Relaxed surfaces of Ti3IrO (Cmcm)

Miller indices refer to the conventional cell with roughly a = 3.0 Å, b = 10.8 Å, c = 8.3 Å. A slab's termination, or an adsorbate's site, needn't be the most stable one. Unless it was free, the lattice is the bulk crystal's, which may come from another functional.

A (130) slab with H added as an adsorbate (1 H, 8 Ir, 8 O and 24 Ti atoms), relaxed in HSE06+D4 with the first 20 atoms held:
41
Lattice="7.0369 0 0 0 8.2766 0 0 0 22.7084" pbc="T T F"
Ir 2.153 6.207 6.345
Ti 4.719 6.207 6.381
O 5.189 0.003 6.499
O 5.189 4.135 6.499
Ti 0.21 4.532 6.5
Ti 0.21 7.883 6.5
Ti 3.118 0.478 6.909
Ti 3.118 3.661 6.909
Ti 5.509 2.069 7
Ir 1.127 2.069 7.25
Ir 0.167 6.207 8.395
Ti 2.882 6.207 8.644
Ti 5.256 4.539 8.679
Ti 5.256 7.876 8.679
O 3.213 0.02 8.934
O 3.213 4.118 8.934
Ti 1.167 0.419 9.227
Ti 3.61 2.069 9.241
Ti 1.167 3.719 9.227
Ir 6.223 2.069 9.519
Ir 5.338 6.207 10.642
Ti 0.915 6.207 10.913
Ti 3.358 4.562 10.957
Ti 3.358 7.853 10.957
O 1.32 4.163 11.24
O 1.32 8.252 11.24
Ti 6.324 0.393 11.481
Ti 1.648 2.069 11.542
Ti 6.324 3.745 11.481
Ir 4.35 2.069 11.762
Ir 3.402 6.208 12.886
Ti 6.083 6.207 13.125
Ti 1.41 4.665 13.241
Ti 1.41 7.75 13.241
O 6.389 0.012 13.623
Ti 4.338 0.388 13.631
Ti 4.338 3.751 13.631
O 6.389 4.126 13.622
Ti 6.852 2.069 13.734
Ir 2.443 2.069 13.846
H 1.331 2.073 15.098

A (130) slab with CO added as an adsorbate (1 C, 8 Ir, 9 O and 24 Ti atoms), relaxed in HSE06+D4 with the first 20 atoms held:
42
Lattice="7.0369 0 0 0 8.2766 0 0 0 22.7084" pbc="T T F"
Ir 2.153 6.207 6.345
Ti 4.719 6.207 6.381
O 5.189 0.003 6.499
O 5.189 4.135 6.499
Ti 0.21 4.532 6.5
Ti 0.21 7.883 6.5
Ti 3.118 0.478 6.909
Ti 3.118 3.661 6.909
Ti 5.509 2.069 7
Ir 1.127 2.069 7.25
Ir 0.167 6.207 8.395
Ti 2.882 6.207 8.644
Ti 5.256 4.539 8.679
Ti 5.256 7.876 8.679
O 3.213 0.02 8.934
O 3.213 4.118 8.934
Ti 1.167 0.419 9.227
Ti 3.61 2.069 9.241
Ti 1.167 3.719 9.227
Ir 6.223 2.069 9.519
Ir 5.322 6.207 10.65
Ti 3.352 4.556 10.947
Ti 0.925 6.207 10.907
Ti 3.352 7.858 10.947
O 1.315 4.147 11.244
O 1.315 8.267 11.244
Ti 6.326 0.376 11.464
Ti 1.669 2.069 11.533
Ti 6.326 3.762 11.464
Ir 4.355 2.069 11.773
Ir 3.376 6.207 12.881
Ti 6.108 6.207 13.111
Ti 1.388 4.653 13.235
Ti 1.388 7.76 13.234
Ti 4.34 0.305 13.62
Ti 4.34 3.832 13.62
O 6.364 4.153 13.604
O 6.364 8.26 13.604
Ti 6.659 2.068 13.768
Ir 2.533 2.068 13.897
C 1.285 2.068 15.241
O 0.199 2.068 15.788

A (130) slab with CO added as an adsorbate (1 C, 8 Ir, 9 O and 24 Ti atoms), relaxed in HSE06+D4 with the first 20 atoms held:
42
Lattice="7.0369 0 0 0 8.2766 0 0 0 22.7084" pbc="T T F"
Ir 2.153 6.207 6.345
Ti 4.719 6.207 6.381
O 5.189 0.003 6.499
O 5.189 4.135 6.499
Ti 0.21 4.532 6.5
Ti 0.21 7.883 6.5
Ti 3.118 0.478 6.909
Ti 3.118 3.661 6.909
Ti 5.509 2.069 7
Ir 1.127 2.069 7.25
Ir 0.167 6.207 8.395
Ti 2.882 6.207 8.644
Ti 5.256 4.539 8.679
Ti 5.256 7.876 8.679
O 3.213 0.02 8.934
O 3.213 4.118 8.934
Ti 1.167 0.419 9.227
Ti 3.61 2.069 9.241
Ti 1.167 3.719 9.227
Ir 6.223 2.069 9.519
Ir 5.355 6.206 10.657
Ti 0.949 6.21 10.904
Ti 3.355 4.536 10.976
Ti 3.363 7.873 10.97
O 1.275 4.153 11.285
O 1.281 8.257 11.279
Ti 6.26 3.717 11.442
Ti 6.27 0.424 11.455
Ti 1.651 2.068 11.51
Ir 4.366 2.072 11.697
Ir 3.419 6.189 12.902
Ti 5.979 6.197 13.101
Ti 1.455 4.603 13.25
Ti 1.439 7.834 13.26
O 6.443 4.244 13.458
O 6.425 8.188 13.505
Ti 4.392 0.401 13.782
Ir 2.376 2.014 13.754
Ti 4.364 3.694 13.788
Ti 6.667 2.103 13.9
C 4.725 1.867 14.953
O 5.34 2.936 15.401

A (130) slab (8 Ir, 8 O and 24 Ti atoms), relaxed in RPBE:
40
Lattice="7.1129 0 0 0 8.3927 0 0 0 22.8006" pbc="T T F"
Ir 2.164 6.295 7.584
O 5.253 0.015 7.717
O 5.253 4.181 7.717
Ti 4.774 6.295 7.657
Ti 0.207 4.579 7.785
Ti 0.207 8.01 7.785
Ti 3.16 0.457 8.177
Ti 3.16 3.74 8.177
Ti 5.585 2.098 8.281
Ir 1.167 2.098 8.513
Ir 0.159 6.295 9.668
Ti 2.904 6.295 9.915
Ti 5.31 4.6 9.962
Ti 5.31 7.989 9.962
O 3.243 0.018 10.221
O 3.243 4.178 10.221
Ti 1.173 0.425 10.515
Ti 3.646 2.098 10.518
Ti 1.173 3.772 10.515
Ir 6.29 2.098 10.808
Ir 5.394 6.295 11.992
Ti 3.399 4.621 12.286
Ti 0.926 6.295 12.282
Ti 3.399 7.968 12.286
O 1.329 4.215 12.579
O 1.329 8.375 12.579
Ti 6.374 0.404 12.838
Ti 6.374 3.793 12.838
Ti 1.668 2.098 12.885
Ir 4.413 2.098 13.133
Ir 3.405 6.295 14.287
Ti 6.1 6.295 14.52
Ti 1.412 4.653 14.624
Ti 1.412 7.936 14.624
Ti 4.365 0.383 15.016
Ti 4.365 3.814 15.016
Ti 6.911 2.098 15.144
O 6.432 4.212 15.084
O 6.432 8.377 15.084
Ir 2.408 2.098 15.217

A (130) slab with N added as an adsorbate (8 Ir, 1 N, 8 O and 24 Ti atoms), relaxed in RPBE with the first 21 atoms held:
41
Lattice="7.1129 0 0 0 8.3927 0 0 0 22.8006" pbc="T T F"
Ir 2.164 6.295 6.334
Ti 4.774 6.295 6.407
O 5.253 0.015 6.467
O 5.253 4.181 6.467
Ti 0.207 4.579 6.535
Ti 0.207 8.01 6.535
Ti 3.16 0.457 6.927
Ti 3.16 3.74 6.927
Ti 5.585 2.098 7.031
Ir 1.167 2.098 7.263
Ir 0.159 6.295 8.418
Ti 5.31 4.6 8.712
Ti 2.904 6.295 8.665
Ti 5.31 7.989 8.712
O 3.243 0.018 8.971
O 3.243 4.178 8.971
Ti 1.173 0.425 9.265
Ti 3.646 2.098 9.268
Ti 1.173 3.772 9.265
Ir 6.29 2.098 9.558
Ir 5.394 6.295 10.742
Ti 0.927 6.293 10.999
Ti 3.406 4.604 11.067
Ti 3.405 7.984 11.067
O 1.302 4.229 11.358
O 1.301 8.358 11.358
Ti 6.318 0.416 11.583
Ti 1.637 2.098 11.552
Ti 6.319 3.78 11.581
Ir 4.41 2.098 11.844
Ir 3.438 6.293 13.058
Ti 6.034 6.29 13.267
Ti 1.456 4.695 13.384
Ti 1.452 7.901 13.386
O 6.501 4.279 13.703
O 6.498 8.3 13.7
Ir 2.321 2.089 13.853
Ti 4.451 0.573 14.018
Ti 6.819 2.111 13.985
Ti 4.443 3.621 14.018
N 5.141 2.097 14.985

A (130) slab with N added as an adsorbate (8 Ir, 1 N, 8 O and 24 Ti atoms), relaxed in RPBE with the first 21 atoms held:
41
Lattice="7.1129 0 0 0 8.3927 0 0 0 22.8006" pbc="T T F"
Ir 2.164 6.295 6.334
Ti 4.774 6.295 6.407
O 5.253 0.015 6.467
O 5.253 4.181 6.467
Ti 0.207 4.579 6.535
Ti 0.207 8.01 6.535
Ti 3.16 0.457 6.927
Ti 3.16 3.74 6.927
Ti 5.585 2.098 7.031
Ir 1.167 2.098 7.263
Ir 0.159 6.295 8.418
Ti 5.31 4.6 8.712
Ti 2.904 6.295 8.665
Ti 5.31 7.989 8.712
O 3.243 0.018 8.971
O 3.243 4.178 8.971
Ti 1.173 0.425 9.265
Ti 3.646 2.098 9.268
Ti 1.173 3.772 9.265
Ir 6.29 2.098 9.558
Ir 5.394 6.295 10.742
Ti 3.379 4.623 11.031
Ti 0.91 6.294 11.033
Ti 3.379 7.966 11.031
O 1.31 4.204 11.378
O 1.309 8.385 11.377
Ti 6.347 0.391 11.582
Ti 6.347 3.803 11.581
Ti 1.662 2.098 11.665
Ir 4.375 2.097 11.861
Ir 3.553 6.296 12.981
Ti 6.183 6.29 13.436
Ti 1.445 4.831 13.55
Ti 1.444 7.755 13.553
O 6.377 0.154 13.745
O 6.376 4.043 13.744
Ti 4.334 0.414 13.769
Ti 4.332 3.778 13.768
Ir 2.334 2.097 14.002
Ti 6.918 2.098 13.956
N 0.69 6.294 14.524

A (130) slab (10 Ir, 10 O and 30 Ti atoms), relaxed in r2SCAN:
50
Lattice="7.0369 0 0 0 8.2766 0 0 0 25.0131" pbc="T T F"
Ir 2.135 6.207 7.606
Ti 4.712 6.207 7.649
O 5.186 0.004 7.743
O 5.186 4.134 7.743
Ti 0.199 4.526 7.755
Ti 0.199 7.889 7.755
Ti 3.121 0.463 8.157
Ti 3.121 3.675 8.157
Ti 5.504 2.069 8.256
Ir 1.13 2.069 8.49
Ir 0.166 6.207 9.658
Ti 5.247 4.549 9.93
Ti 2.889 6.207 9.897
Ti 5.247 7.866 9.93
O 3.208 0.022 10.192
O 3.208 4.117 10.192
Ti 1.166 0.427 10.464
Ti 3.613 2.069 10.496
Ti 1.166 3.711 10.464
Ir 6.213 2.069 10.756
Ir 5.331 6.207 11.939
Ti 0.945 6.207 12.206
Ti 3.367 4.551 12.251
Ti 3.367 7.863 12.251
O 1.31 0 12.507
O 1.31 4.138 12.507
Ti 6.289 0.413 12.762
Ti 1.675 2.069 12.807
Ti 6.289 3.725 12.762
Ir 4.325 2.069 13.074
Ir 3.443 6.207 14.257
Ti 1.453 4.566 14.549
Ti 6.044 6.207 14.518
Ti 1.453 7.849 14.549
O 6.449 4.16 14.821
O 6.449 8.255 14.821
Ti 4.409 0.41 15.083
Ti 6.767 2.069 15.116
Ti 4.409 3.728 15.083
Ir 2.453 2.069 15.355
Ir 1.49 6.207 16.523
Ti 4.152 6.207 16.757
Ti 6.535 4.601 16.856
Ti 6.535 7.814 16.856
Ti 2.421 0.388 17.258
Ti 2.421 3.751 17.258
O 4.47 4.142 17.271
O 4.47 8.272 17.271
Ir 0.485 2.069 17.407
Ti 4.945 2.069 17.364

A (010) slab (12 Ir, 12 O and 36 Ti atoms), relaxed in r2SCAN:
60
Lattice="5.9852 0 0 0 8.2766 0 0 0 30.9576" pbc="T T F"
O 0.001 4.295 7.58
O 0.001 8.12 7.58
Ti 5.983 6.207 7.883
Ti 2.994 6.207 8.28
Ti 1.453 0.423 8.743
Ti 4.532 0.423 8.742
Ti 1.453 3.716 8.743
Ti 4.532 3.715 8.742
Ir 2.994 2.069 9.983
Ir 0 2.069 10.059
Ir 1.421 6.207 10.076
Ir 4.566 6.207 10.076
Ti 2.994 4.541 11.327
Ti 2.994 7.874 11.327
Ti 0 4.474 11.396
Ti 0 7.941 11.396
Ti 1.513 2.069 12.293
Ti 4.473 2.069 12.296
O 1.516 0.007 12.781
O 4.469 0.007 12.781
O 1.516 4.131 12.781
O 4.469 4.132 12.781
Ti 1.499 6.207 13.223
Ti 4.487 6.207 13.223
Ti 0 0.436 14.187
Ti 2.994 0.437 14.192
Ti 0 3.703 14.187
Ti 2.994 3.702 14.192
Ir 0.003 6.207 15.406
Ir 2.989 6.207 15.415
Ir 4.493 2.069 15.542
Ir 1.494 2.069 15.552
Ti 1.497 4.574 16.77
Ti 4.488 4.575 16.765
Ti 1.497 7.841 16.77
Ti 4.488 7.84 16.765
Ti 2.994 2.069 17.734
Ti 5.983 2.069 17.735
O 3.012 4.145 18.177
O 5.965 4.146 18.177
O 3.012 8.27 18.177
O 5.965 8.269 18.177
Ti 3.009 6.207 18.661
Ti 5.968 6.207 18.665
Ti 1.496 0.336 19.562
Ti 4.488 0.403 19.63
Ti 4.488 3.735 19.63
Ti 1.496 3.803 19.562
Ir 0.075 2.069 20.881
Ir 2.916 2.069 20.881
Ir 1.496 6.207 20.898
Ir 4.488 6.207 20.975
Ti 0.043 4.561 22.214
Ti 2.949 4.561 22.215
Ti 0.043 7.854 22.214
Ti 2.949 7.853 22.215
Ti 4.487 2.069 22.677
Ti 1.499 2.069 23.075
O 1.495 0.156 23.378
O 1.495 3.982 23.378

A (001) slab (4 Ir, 4 O and 12 Ti atoms), relaxed in r2SCAN with the first 7 atoms held:
20
Lattice="2.9926 0 0 1.4963 5.4192 0 0 0 29.6099" pbc="T T F"
Ti 2.993 3.998 13.132
O 0 0 13.557
Ti 1.496 1.421 13.983
Ir 2.993 2.755 15.627
Ti 1.496 4.945 15.627
Ti 1.496 1.421 17.27
O 0 0 17.696
Ti 1.496 5.04 7.438
Ir 2.993 2.916 7.542
Ti 1.496 1.46 8.98
O 2.993 0.036 9.488
Ti 2.993 4.005 9.794
Ti 2.993 0.486 11.512
Ir 1.496 2.67 11.468
Ti 2.993 3.995 18.132
Ti 2.993 0.47 19.726
Ir 1.496 2.759 19.879
Ti 2.993 4.172 21.504
O 2.993 0.123 21.965
Ti 1.496 1.519 21.989

A (110) slab (8 Ir, 8 O and 24 Ti atoms), relaxed in r2SCAN:
40
Lattice="5.622 0 0 0 8.2766 0 0 0 25.4824" pbc="T T F"
Ti 1.009 4.436 7.483
Ti 1.009 7.979 7.483
Ir 1.866 2.069 8.04
O 4.858 4.178 8.32
O 4.858 8.237 8.32
Ti 4.374 6.207 8.358
Ti 5.036 2.069 8.536
Ir 1.883 6.207 8.987
Ti 3.065 0.395 9.469
Ti 3.065 3.743 9.469
Ti 0.174 4.524 10.238
Ti 0.174 7.891 10.238
Ir 1.304 2.069 10.687
Ti 3.597 6.207 11.133
O 4.024 4.141 11.307
O 4.024 8.274 11.307
Ti 4.456 2.069 11.407
Ir 1.062 6.207 11.993
Ti 2.257 0.416 12.371
Ti 2.257 3.722 12.371
Ti 5.004 4.554 13.111
Ti 5.004 7.861 13.111
Ir 0.577 2.069 13.489
Ti 2.805 6.207 14.075
O 3.238 0.003 14.175
O 3.238 4.136 14.175
Ti 3.664 2.069 14.35
Ir 0.335 6.207 14.796
Ti 1.465 0.386 15.245
Ti 1.465 3.753 15.245
Ti 4.196 4.533 16.013
Ti 4.196 7.882 16.013
Ir 5.378 2.069 16.495
Ti 2.225 6.207 16.947
Ti 2.888 2.069 17.124
O 2.403 0.04 17.162
O 2.403 4.098 17.162
Ir 5.396 6.207 17.442
Ti 0.63 0.298 17.999
Ti 0.63 3.84 17.999
